Relaxed structures: Pnma TiSi(001) on P-3m1 MgO2H2(0001)

3 cells of TiSi(001) on 8 of MgO2H2(0001), with [100] along [11-20]; the film is strained by −0.7% and −4.0% in the plane and +1.0% along its normal. The learned potential PET-MAD placed the film on the substrate, for up to three pairs of terminations. DFT then relaxed up to 6 Å on each side of the interface, with the rest of the substrate held and the rest of the film rigid, and the same atoms of each slab alone.

The interface (64 H, 32 Mg, 64 O, 30 Si and 30 Ti atoms), relaxed in r2SCAN+rVV10:
220
Lattice="6.2395 0 0 0 10.8071 0 0 0 44.8" pbc="T T F"
H 1.571 0.891 7.036
H 4.691 0.891 7.036
H 0.011 3.593 7.036
H 3.131 3.593 7.036
H 1.571 6.295 7.036
H 4.691 6.295 7.036
H 0.011 8.996 7.036
H 3.131 8.996 7.036
O 1.565 0.896 7.99
O 4.685 0.896 7.99
O 0.005 3.598 7.99
O 3.125 3.598 7.99
O 1.565 6.3 7.99
O 4.685 6.3 7.99
O 0.005 9.002 7.99
O 3.125 9.002 7.99
Mg 1.565 2.698 9.014
Mg 4.684 2.698 9.014
Mg 0.005 5.399 9.014
Mg 3.124 5.399 9.014
Mg 1.565 8.101 9.014
Mg 4.684 8.101 9.014
Mg 0.005 10.803 9.014
Mg 3.124 10.803 9.014
O 0.007 1.796 10.06
O 3.126 1.796 10.06
O 1.567 4.498 10.06
O 4.686 4.498 10.06
O 0.007 7.2 10.06
O 3.126 7.2 10.06
O 1.567 9.902 10.06
O 4.686 9.902 10.06
H 0.002 1.798 11.02
H 3.122 1.798 11.02
H 1.562 4.5 11.02
H 4.682 4.5 11.02
H 0.002 7.202 11.02
H 3.122 7.202 11.02
H 1.562 9.903 11.02
H 4.682 9.903 11.02
H 1.56 0.901 11.64
H 4.68 0.901 11.64
H 0 3.602 11.64
H 3.12 3.602 11.64
H 1.56 6.304 11.64
H 4.68 6.304 11.64
H 0 9.006 11.64
H 3.12 9.006 11.64
O 1.56 0.901 12.605
O 4.68 0.901 12.605
O 0 3.602 12.605
O 3.12 3.602 12.605
O 1.56 6.304 12.605
O 4.68 6.304 12.605
O 0 9.006 12.605
O 3.12 9.006 12.605
Mg 0 0 13.643
Mg 3.12 0 13.643
Mg 1.56 2.702 13.643
Mg 4.68 2.702 13.643
Mg 0 5.404 13.643
Mg 3.12 5.404 13.643
Mg 1.56 8.105 13.643
Mg 4.68 8.105 13.643
O 0 1.801 14.681
O 3.12 1.801 14.681
O 1.56 4.503 14.681
O 4.68 4.503 14.681
O 0 7.205 14.681
O 3.12 7.205 14.681
O 1.56 9.906 14.681
O 4.68 9.906 14.681
H 0 1.801 15.646
H 3.12 1.801 15.646
H 1.56 4.503 15.646
H 4.68 4.503 15.646
H 0 7.205 15.646
H 3.12 7.205 15.646
H 1.56 9.906 15.646
H 4.68 9.906 15.646
H 1.56 0.901 16.214
H 4.68 0.901 16.214
H 0 3.602 16.214
H 3.12 3.602 16.214
H 1.56 6.304 16.214
H 4.68 6.304 16.214
H 0 9.006 16.214
H 3.12 9.006 16.214
O 1.56 0.901 17.179
O 4.68 0.901 17.179
O 0 3.602 17.179
O 3.12 3.602 17.179
O 1.56 6.304 17.179
O 4.68 6.304 17.179
O 0 9.006 17.179
O 3.12 9.006 17.179
Mg 0 0 18.217
Mg 3.12 0 18.217
Mg 1.56 2.702 18.217
Mg 4.68 2.702 18.217
Mg 0 5.404 18.217
Mg 3.12 5.404 18.217
Mg 1.56 8.105 18.217
Mg 4.68 8.105 18.217
O 0 1.801 19.255
O 3.12 1.801 19.255
O 1.56 4.503 19.255
O 4.68 4.503 19.255
O 0 7.205 19.255
O 3.12 7.205 19.255
O 1.56 9.906 19.255
O 4.68 9.906 19.255
H 0.102 1.715 20.206
H 3.02 1.803 20.209
H 1.519 4.406 20.209
H 4.663 4.686 20.197
H 0.068 7.128 20.21
H 3.079 7.42 20.192
H 1.487 9.762 20.204
H 4.767 10.059 20.2
H 1.774 6.219 20.7
H 6.079 8.905 20.754
H 3.301 9.18 20.804
H 1.694 0.751 20.881
H 5.851 3.491 20.928
H 4.498 6.364 20.868
H 4.6 1.102 20.991
H 3.379 3.471 21.113
O 1.635 6.275 21.65
O 3.178 8.996 21.739
O 6.221 8.984 21.701
O 1.601 0.936 21.821
O 4.656 6.228 21.807
O 4.658 0.936 21.936
O 6.078 3.608 21.857
O 3.156 3.53 22.047
Mg 0.096 5.476 22.608
Mg 1.419 2.732 22.733
Mg 1.572 8.094 22.705
Mg 0.011 10.772 22.844
Mg 3.093 5.409 22.917
Mg 4.696 8.09 22.871
Mg 3.141 10.741 22.951
Mg 4.676 2.644 23.18
O 0.018 7.118 23.749
O 1.537 9.824 23.714
O 1.433 4.497 23.769
O 3.095 7.237 23.804
O 0.103 1.77 23.911
O 4.735 9.846 23.885
O 3.373 1.53 24.363
O 4.328 4.48 24.464
H 2.707 2.16 24.725
H 1.352 4.514 24.736
H 5.157 4.906 24.741
H 2.838 6.997 24.721
H 0.185 7.139 24.701
H 1.532 9.695 24.676
H 4.852 9.919 24.843
H 0.269 1.742 24.864
Ti 3.477 1.122 26.496
Ti 3.524 4.667 26.481
Si 1.785 2.913 26.705
Si 1.801 6.478 26.683
Ti 3.442 8.305 26.681
Si 1.81 10.128 26.757
Si 4.958 2.894 27.602
Si 4.969 6.489 27.554
Si 4.971 10.121 27.557
Ti 0.547 1.117 27.896
Ti 0.546 4.696 27.882
Ti 0.538 8.298 27.864
Si 4.404 1.096 29.107
Ti 2.645 2.899 29.141
Si 4.403 4.704 29.097
Ti 2.65 6.51 29.132
Si 4.426 8.302 29.117
Ti 2.661 10.095 29.163
Si 1.287 1.101 30.294
Ti 5.743 2.901 30.294
Si 1.287 4.7 30.287
Ti 5.75 6.493 30.291
Si 1.278 8.302 30.285
Ti 5.753 10.113 30.296
Ti 3.634 1.101 31.601
Ti 3.635 4.699 31.598
Ti 3.633 8.303 31.596
Si 1.858 2.9 31.7
Si 1.858 6.502 31.7
Si 1.858 10.104 31.7
Si 4.978 2.899 32.783
Si 4.978 6.502 32.783
Si 4.978 10.104 32.783
Ti 0.5 1.103 32.856
Ti 0.5 4.705 32.856
Ti 0.5 8.308 32.856
Ti 2.651 2.901 34.144
Ti 2.651 6.504 34.144
Ti 2.651 10.106 34.144
Si 4.41 1.1 34.192
Si 4.41 4.702 34.192
Si 4.41 8.305 34.192
Si 1.302 1.101 35.302
Ti 5.773 2.901 35.341
Si 1.302 4.704 35.302
Ti 5.773 6.503 35.341
Si 1.302 8.306 35.302
Ti 5.773 10.105 35.341
Ti 3.638 1.101 36.612
Ti 3.638 4.703 36.612
Ti 3.638 8.306 36.612
Si 1.884 2.904 36.861
Si 1.884 6.506 36.861
Si 1.884 10.109 36.861
Ti 0.325 1.102 37.726
Ti 0.325 4.705 37.726
Ti 0.325 8.307 37.726
Si 4.894 2.904 37.825
Si 4.894 6.506 37.825
Si 4.894 10.108 37.825

The strained slab of Pnma TiSi(001) alone (30 Si and 30 Ti atoms), relaxed in r2SCAN+rVV10:
60
Lattice="6.2395 0 0 0 10.8071 0 0 0 25.6" pbc="T T F"
Si 1.766 2.907 7.16
Si 1.766 6.509 7.16
Si 1.766 10.111 7.16
Ti 3.432 1.105 7.261
Ti 3.432 4.708 7.261
Ti 3.432 8.31 7.261
Si 4.97 2.907 8.151
Si 4.97 6.509 8.151
Si 4.97 10.111 8.151
Ti 0.54 1.106 8.424
Ti 0.54 4.708 8.424
Ti 0.54 8.31 8.424
Si 4.416 1.105 9.698
Ti 2.64 2.906 9.674
Si 4.416 4.708 9.698
Ti 2.64 6.509 9.674
Si 4.416 8.31 9.698
Ti 2.64 10.111 9.674
Si 1.287 1.105 10.843
Si 1.287 4.708 10.843
Si 1.287 8.31 10.843
Ti 5.756 2.907 10.861
Ti 5.756 6.509 10.861
Ti 5.756 10.111 10.861
Ti 3.631 1.105 12.167
Ti 3.631 4.707 12.167
Ti 3.631 8.31 12.167
Si 1.86 2.906 12.258
Si 1.86 6.508 12.258
Si 1.86 10.111 12.258
Si 4.981 2.906 13.341
Si 4.981 6.508 13.341
Si 4.981 10.111 13.341
Ti 0.502 1.11 13.414
Ti 0.502 4.712 13.414
Ti 0.502 8.315 13.414
Ti 2.653 2.908 14.703
Ti 2.653 6.51 14.703
Ti 2.653 10.112 14.703
Si 4.412 1.107 14.75
Si 4.412 4.709 14.75
Si 4.412 8.312 14.75
Si 1.305 1.108 15.86
Ti 5.776 2.907 15.899
Si 1.305 4.71 15.86
Ti 5.776 6.509 15.899
Si 1.305 8.312 15.86
Ti 5.776 10.112 15.899
Ti 3.64 1.108 17.171
Ti 3.64 4.71 17.171
Ti 3.64 8.312 17.171
Si 1.886 2.91 17.419
Si 1.886 6.513 17.419
Si 1.886 10.115 17.419
Ti 0.327 1.109 18.285
Ti 0.327 4.711 18.285
Ti 0.327 8.313 18.285
Si 4.896 2.91 18.383
Si 4.896 6.513 18.383
Si 4.896 10.115 18.383
